Relaxed structures: P63/mmc Mg(0001) on I-42d ZnGeP2(100)

14 cells of Mg(0001) on 2 of ZnGeP2(100), with [1-100] along [010]; the film is strained by −0.2% and −2.9% in the plane and +0.8% along its normal. The learned potential PET-MAD placed the film on the substrate, for up to three pairs of terminations. DFT then relaxed up to 6 Å on each side of the interface, with the rest of the substrate held and the rest of the film rigid, and the same atoms of each slab alone.

The interface (Ge36Mg70P72Zn36), relaxed in r2SCAN+rVV10:
214
Lattice="5.4322 0 0 0 21.3629 0 0 0 50.4" pbc="T T F"
P 0.943 2.16 7.041
P 0.943 12.841 7.041
P 4.784 3.75 7.133
P 4.784 14.431 7.133
Ge 2.767 2.897 8.455
Ge 0.439 5.463 8.502
Ge 2.767 13.579 8.455
Ge 0.439 16.144 8.502
Zn 0.286 0.52 8.569
Zn 0.286 11.201 8.569
Zn 2.168 7.295 8.764
Zn 2.168 17.976 8.764
P 4.154 6.573 9.741
P 1.314 9.345 9.682
P 4.154 17.255 9.741
P 1.314 20.026 9.682
P 3.925 1.32 9.76
P 3.925 12.002 9.76
P 1.47 4.04 10.012
P 1.47 14.722 10.012
Zn 5.408 2.621 11.13
Ge 5.351 8.049 11.084
Ge 2.682 10.638 11.132
Zn 5.408 13.303 11.13
Ge 5.351 18.731 11.084
Ge 2.682 21.32 11.132
Zn 2.788 5.4 11.281
Zn 2.788 16.082 11.281
P 1.363 1.303 12.511
P 1.297 6.748 12.505
P 4.054 9.352 12.484
P 1.363 11.985 12.511
P 1.297 17.43 12.505
P 4.054 20.034 12.484
P 4.106 3.991 12.557
P 4.106 14.672 12.557
Zn 0 0 13.87
Ge 2.716 2.67 13.87
Ge 0 5.341 13.87
Zn 2.716 8.011 13.87
Zn 0 10.681 13.87
Ge 2.716 13.352 13.87
Ge 0 16.022 13.87
Zn 2.716 18.692 13.87
P 4.051 1.335 15.228
P 1.358 4.005 15.205
P 4.097 6.676 15.228
P 4.051 12.017 15.228
P 1.358 14.687 15.205
P 4.097 17.357 15.228
P 1.358 9.346 15.251
P 1.358 20.028 15.251
Ge 2.716 0 16.586
Zn 0 2.67 16.586
Zn 2.716 5.341 16.586
Ge 0 8.011 16.586
Ge 2.716 10.681 16.586
Zn 0 13.352 16.586
Zn 2.716 16.022 16.586
Ge 0 18.692 16.586
P 1.381 1.335 17.944
P 1.335 6.676 17.944
P 4.074 9.346 17.921
P 1.381 12.017 17.944
P 1.335 17.357 17.944
P 4.074 20.028 17.921
P 4.074 4.005 17.967
P 4.074 14.687 17.967
Zn 0 0 19.302
Ge 2.716 2.67 19.302
Ge 0 5.341 19.302
Zn 2.716 8.011 19.302
Zn 0 10.681 19.302
Ge 2.716 13.352 19.302
Ge 0 16.022 19.302
Zn 2.716 18.692 19.302
P 1.358 4.005 20.637
P 1.358 14.687 20.637
P 4.051 1.335 20.66
P 4.097 6.676 20.66
P 1.358 9.346 20.683
P 4.051 12.017 20.66
P 4.097 17.357 20.66
P 1.358 20.028 20.683
Ge 2.716 0 22.018
Zn 0 2.67 22.018
Zn 2.716 5.341 22.018
Ge 0 8.011 22.018
Ge 2.716 10.681 22.018
Zn 0 13.352 22.018
Zn 2.716 16.022 22.018
Ge 0 18.692 22.018
P 1.381 1.335 23.376
P 4.074 4.005 23.399
P 1.335 6.676 23.376
P 4.074 9.346 23.354
P 1.381 12.017 23.376
P 4.074 14.687 23.399
P 1.335 17.357 23.376
P 4.074 20.028 23.354
Zn 0 0 24.735
Ge 2.716 2.67 24.735
Ge 0 5.341 24.735
Zn 2.716 8.011 24.735
Zn 0 10.681 24.735
Ge 2.716 13.352 24.735
Ge 0 16.022 24.735
Zn 2.716 18.692 24.735
P 4.046 1.314 26.076
P 1.369 4.015 26.054
P 4.084 6.687 26.057
P 1.359 9.332 26.104
P 4.065 12.012 26.081
P 1.386 14.713 26.091
P 4.085 17.361 26.112
P 1.314 19.999 26.153
Zn 0.027 2.643 27.375
Zn 2.704 5.378 27.412
Ge 5.418 7.988 27.422
Ge 2.755 10.643 27.423
Zn 0.048 13.328 27.424
Ge 2.736 21.319 27.446
Zn 2.691 16.097 27.538
Ge 5.377 18.674 27.547
P 1.387 1.326 28.736
P 4.155 4.07 28.668
P 1.274 6.646 28.795
P 4.101 9.311 28.828
P 1.4 11.925 28.779
P 4.16 14.704 28.767
P 3.975 20.007 28.934
P 1.301 17.42 28.974
Ge 2.819 2.705 29.916
Ge 2.868 13.244 29.992
Zn 2.452 8.178 30.087
Zn 0.172 21.268 30.146
Ge 5.207 5.46 30.237
Zn 0.331 10.394 30.221
Ge 5.319 16.037 30.329
Zn 2.011 19.279 30.371
P 4.109 1.442 31.344
P 1.563 4.152 31.308
P 4.085 11.778 31.395
P 1.55 14.591 31.361
Mg 0.15 7.979 31.738
Mg 2.93 6.329 32.198
Mg 2.773 9.602 32.334
Mg 0.284 20.08 32.678
Mg 0.551 2.104 32.823
Mg 5.306 13.619 32.942
Mg 0.316 17.047 32.866
Mg 2.866 0.097 32.958
Mg 3.093 15.662 32.993
Mg 3.039 18.565 32.973
Mg 3.268 3.349 33.087
Mg 0.183 5.291 33.192
Mg 0.103 10.653 33.208
Mg 2.574 12.567 33.22
Mg 4.156 7.981 34.792
Mg 1.188 0.336 35.426
Mg 1.388 6.508 35.541
Mg 1.35 9.43 35.546
Mg 1.173 15.539 35.524
Mg 1.217 18.619 35.493
Mg 3.946 20.142 35.52
Mg 3.946 1.837 35.599
Mg 1.231 3.42 35.576
Mg 3.969 4.968 35.573
Mg 3.855 14.035 35.578
Mg 3.94 17.102 35.558
Mg 3.899 10.947 35.651
Mg 1.09 12.481 35.654
Mg 2.993 0.316 38.153
Mg 0.277 1.842 38.153
Mg 2.993 3.368 38.153
Mg 0.277 4.894 38.153
Mg 2.993 6.42 38.153
Mg 0.277 7.946 38.153
Mg 2.993 9.472 38.153
Mg 0.277 10.998 38.153
Mg 2.993 12.524 38.153
Mg 0.277 14.049 38.153
Mg 2.993 15.575 38.153
Mg 0.277 17.101 38.153
Mg 2.993 18.627 38.153
Mg 0.277 20.153 38.153
Mg 1.217 0.311 40.765
Mg 3.933 1.837 40.765
Mg 1.217 3.363 40.765
Mg 3.933 4.889 40.765
Mg 1.217 6.415 40.765
Mg 3.933 7.941 40.765
Mg 1.217 9.467 40.765
Mg 3.933 10.993 40.765
Mg 1.217 12.519 40.765
Mg 3.933 14.045 40.765
Mg 1.217 15.57 40.765
Mg 3.933 17.096 40.765
Mg 1.217 18.622 40.765
Mg 3.933 20.148 40.765
Mg 2.993 0.317 43.4
Mg 0.277 1.843 43.4
Mg 2.993 3.369 43.4
Mg 0.277 4.895 43.4
Mg 2.993 6.421 43.4
Mg 0.277 7.947 43.4
Mg 2.993 9.473 43.4
Mg 0.277 10.999 43.4
Mg 2.993 12.525 43.4
Mg 0.277 14.051 43.4
Mg 2.993 15.577 43.4
Mg 0.277 17.102 43.4
Mg 2.993 18.628 43.4
Mg 0.277 20.154 43.4

The strained slab of P63/mmc Mg(0001) alone (Mg70), relaxed in r2SCAN+rVV10:
70
Lattice="5.4322 0 0 0 21.3629 0 0 0 24" pbc="T T F"
Mg 2.984 0.307 6.756
Mg 0.269 1.833 6.757
Mg 2.987 3.358 6.766
Mg 0.269 4.886 6.756
Mg 2.985 6.41 6.756
Mg 0.27 7.939 6.755
Mg 2.984 9.465 6.755
Mg 0.268 10.989 6.758
Mg 2.984 12.515 6.758
Mg 0.269 14.041 6.758
Mg 2.983 15.566 6.758
Mg 0.267 17.093 6.758
Mg 2.982 18.618 6.757
Mg 0.267 20.144 6.759
Mg 1.213 0.306 9.392
Mg 3.929 1.833 9.392
Mg 1.214 3.357 9.391
Mg 3.932 4.884 9.394
Mg 1.217 6.409 9.39
Mg 3.933 7.934 9.39
Mg 1.217 9.46 9.392
Mg 3.931 10.986 9.391
Mg 1.215 12.513 9.392
Mg 3.932 14.038 9.391
Mg 1.216 15.563 9.391
Mg 3.931 17.09 9.392
Mg 1.214 18.616 9.392
Mg 3.93 20.144 9.391
Mg 2.981 0.307 11.998
Mg 0.265 1.833 11.998
Mg 2.981 3.359 11.998
Mg 0.265 4.885 11.998
Mg 2.981 6.411 11.998
Mg 0.265 7.937 11.998
Mg 2.981 9.463 11.998
Mg 0.265 10.989 11.998
Mg 2.981 12.514 11.998
Mg 0.265 14.04 11.998
Mg 2.981 15.566 11.998
Mg 0.265 17.092 11.998
Mg 2.981 18.618 11.998
Mg 0.265 20.144 11.998
Mg 1.205 0.302 14.61
Mg 3.921 1.828 14.61
Mg 1.205 3.354 14.61
Mg 3.921 4.88 14.61
Mg 1.205 6.406 14.61
Mg 3.921 7.932 14.61
Mg 1.205 9.458 14.61
Mg 3.921 10.984 14.61
Mg 1.205 12.51 14.61
Mg 3.921 14.036 14.61
Mg 1.205 15.561 14.61
Mg 3.921 17.087 14.61
Mg 1.205 18.613 14.61
Mg 3.921 20.139 14.61
Mg 2.981 0.308 17.245
Mg 0.265 1.834 17.245
Mg 2.981 3.36 17.245
Mg 0.265 4.886 17.245
Mg 2.981 6.412 17.245
Mg 0.265 7.938 17.245
Mg 2.981 9.464 17.245
Mg 0.265 10.99 17.245
Mg 2.981 12.516 17.245
Mg 0.265 14.042 17.245
Mg 2.981 15.568 17.245
Mg 0.265 17.093 17.245
Mg 2.981 18.619 17.245
Mg 0.265 20.145 17.245

The interface (Ge36Mg70P72Zn36), relaxed in r2SCAN+rVV10:
214
Lattice="5.4322 0 0 0 21.3629 0 0 0 50.4" pbc="T T F"
Ge 4.985 7.4 6.727
Ge 4.985 18.082 6.727
Zn 5.431 2.688 8.098
Zn 5.431 13.369 8.098
P 1.627 1.213 8.279
P 1.627 11.894 8.279
P 3.853 4.242 8.449
P 3.853 14.924 8.449
P 4.692 8.706 8.583
P 4.692 19.387 8.583
P 0.865 7.118 8.66
P 0.865 17.799 8.66
Zn 0.168 0.053 9.756
Ge 2.648 2.666 9.781
Zn 0.168 10.734 9.756
Ge 2.648 13.348 9.781
Ge 5.326 5.349 9.921
Zn 2.79 7.998 9.86
Ge 5.326 16.03 9.921
Zn 2.79 18.679 9.86
P 4.062 1.312 11.122
P 4.062 11.993 11.122
P 1.331 4.012 11.187
P 1.41 9.368 11.236
P 1.331 14.694 11.187
P 1.41 20.049 11.236
P 4.026 6.644 11.327
P 4.026 17.326 11.327
Zn 5.408 2.644 12.536
Zn 5.408 13.326 12.536
Ge 2.75 0.024 12.562
Zn 2.656 5.292 12.613
Ge 0.008 8.023 12.564
Ge 2.75 10.706 12.562
Zn 2.656 15.974 12.613
Ge 0.008 18.705 12.564
P 1.381 1.335 13.93
P 1.335 6.676 13.93
P 4.074 9.346 13.908
P 1.381 12.017 13.93
P 1.335 17.357 13.93
P 4.074 20.028 13.908
P 4.074 4.005 13.953
P 4.074 14.687 13.953
Zn 0 0 15.288
Ge 2.716 2.67 15.288
Ge 0 5.341 15.288
Zn 2.716 8.011 15.288
Zn 0 10.681 15.288
Ge 2.716 13.352 15.288
Ge 0 16.022 15.288
Zn 2.716 18.692 15.288
P 4.051 1.335 16.646
P 1.358 4.005 16.624
P 4.097 6.676 16.646
P 4.051 12.017 16.646
P 1.358 14.687 16.624
P 4.097 17.357 16.646
P 1.358 9.346 16.669
P 1.358 20.028 16.669
Ge 2.716 0 18.004
Zn 0 2.67 18.004
Zn 2.716 5.341 18.004
Ge 0 8.011 18.004
Ge 2.716 10.681 18.004
Zn 0 13.352 18.004
Zn 2.716 16.022 18.004
Ge 0 18.692 18.004
P 4.074 9.346 19.34
P 4.074 20.028 19.34
P 1.381 1.335 19.362
P 4.074 4.005 19.385
P 1.335 6.676 19.362
P 1.381 12.017 19.362
P 4.074 14.687 19.385
P 1.335 17.357 19.362
Zn 0 0 20.721
Ge 2.716 2.67 20.721
Ge 0 5.341 20.721
Zn 2.716 8.011 20.721
Zn 0 10.681 20.721
Ge 2.716 13.352 20.721
Ge 0 16.022 20.721
Zn 2.716 18.692 20.721
P 4.051 1.335 22.079
P 1.358 4.005 22.056
P 4.097 6.676 22.079
P 1.358 9.346 22.101
P 4.051 12.017 22.079
P 1.358 14.687 22.056
P 4.097 17.357 22.079
P 1.358 20.028 22.101
Ge 2.716 0 23.437
Zn 0 2.67 23.437
Zn 2.716 5.341 23.437
Ge 0 8.011 23.437
Ge 2.716 10.681 23.437
Zn 0 13.352 23.437
Zn 2.716 16.022 23.437
Ge 0 18.692 23.437
P 1.381 1.335 24.795
P 4.074 4.005 24.817
P 1.335 6.676 24.795
P 4.074 9.346 24.772
P 1.381 12.017 24.795
P 4.074 14.687 24.817
P 1.335 17.357 24.795
P 4.074 20.028 24.772
Zn 5.42 0.011 26.13
Ge 0.011 5.32 26.15
Zn 2.727 7.999 26.13
Zn 5.391 10.727 26.131
Ge 2.721 2.656 26.158
Ge 2.71 13.374 26.177
Ge 0.003 16.015 26.161
Zn 2.71 18.697 26.152
P 1.365 9.385 27.426
P 4.045 1.312 27.523
P 1.348 3.963 27.518
P 4.099 6.652 27.488
P 4.055 12.042 27.533
P 1.365 14.717 27.537
P 4.105 17.368 27.489
P 1.32 20.047 27.495
Ge 0.049 8.037 28.741
Zn 2.795 5.273 28.846
Ge 2.65 10.711 28.837
Zn 5.395 2.598 28.908
Zn 0.009 13.367 28.93
Zn 2.748 16.089 28.915
Ge 5.431 18.698 28.857
Ge 2.678 21.336 28.855
P 3.999 9.247 30.086
P 1.315 6.688 30.155
P 3.871 19.836 30.193
P 1.468 12.059 30.305
P 4.08 14.743 30.273
P 1.435 17.563 30.297
P 1.496 1.33 30.371
P 4.059 3.92 30.47
Mg 1.468 3.884 31.059
Zn 5.379 21.215 31.201
Zn 5.386 10.634 31.264
Ge 0.117 16.046 31.406
Ge 4.987 5.912 31.455
Mg 2.947 7.694 31.818
Mg 3.075 13.247 31.933
Mg 3.536 1.785 32.092
Mg 0.933 18.608 32.661
Mg 3.665 20.129 33.006
Mg 3.583 16.854 33.075
Mg 3.345 10.465 33.188
Mg 3.777 4.568 33.366
Mg 0.624 8.942 33.438
Mg 0.534 12.088 33.373
Mg 0.994 0.468 33.455
Mg 1.103 5.802 33.637
Mg 1.013 15.094 33.611
Mg 2.43 2.848 35.355
Mg 2.576 18.261 35.618
Mg 2.606 12.132 35.713
Mg 2.622 8.978 35.82
Mg 5.302 19.761 35.783
Mg 5.349 16.75 35.934
Mg 5.19 1.44 35.98
Mg 5.288 4.398 36.04
Mg 2.655 5.916 36.049
Mg 5.311 7.451 35.959
Mg 5.309 10.544 35.996
Mg 5.333 13.625 35.984
Mg 2.73 15.211 35.958
Mg 2.581 21.262 35.961
Mg 3.557 1.416 38.538
Mg 0.841 2.942 38.538
Mg 3.557 4.468 38.538
Mg 0.841 5.994 38.538
Mg 3.557 7.52 38.538
Mg 0.841 9.046 38.538
Mg 3.557 10.572 38.538
Mg 0.841 12.097 38.538
Mg 3.557 13.623 38.538
Mg 0.841 15.149 38.538
Mg 3.557 16.675 38.538
Mg 0.841 18.201 38.538
Mg 3.557 19.727 38.538
Mg 0.841 21.253 38.538
Mg 5.332 1.411 41.151
Mg 2.616 2.937 41.151
Mg 5.332 4.463 41.151
Mg 2.616 5.989 41.151
Mg 5.332 7.515 41.151
Mg 2.616 9.041 41.151
Mg 5.332 10.567 41.151
Mg 2.616 12.093 41.151
Mg 5.332 13.618 41.151
Mg 2.616 15.144 41.151
Mg 5.332 16.67 41.151
Mg 2.616 18.196 41.151
Mg 5.332 19.722 41.151
Mg 2.616 21.248 41.151
Mg 3.557 1.417 43.785
Mg 0.841 2.943 43.785
Mg 3.557 4.469 43.785
Mg 0.841 5.995 43.785
Mg 3.557 7.521 43.785
Mg 0.841 9.047 43.785
Mg 3.557 10.573 43.785
Mg 0.841 12.099 43.785
Mg 3.557 13.625 43.785
Mg 0.841 15.15 43.785
Mg 3.557 16.676 43.785
Mg 0.841 18.202 43.785
Mg 3.557 19.728 43.785
Mg 0.841 21.254 43.785
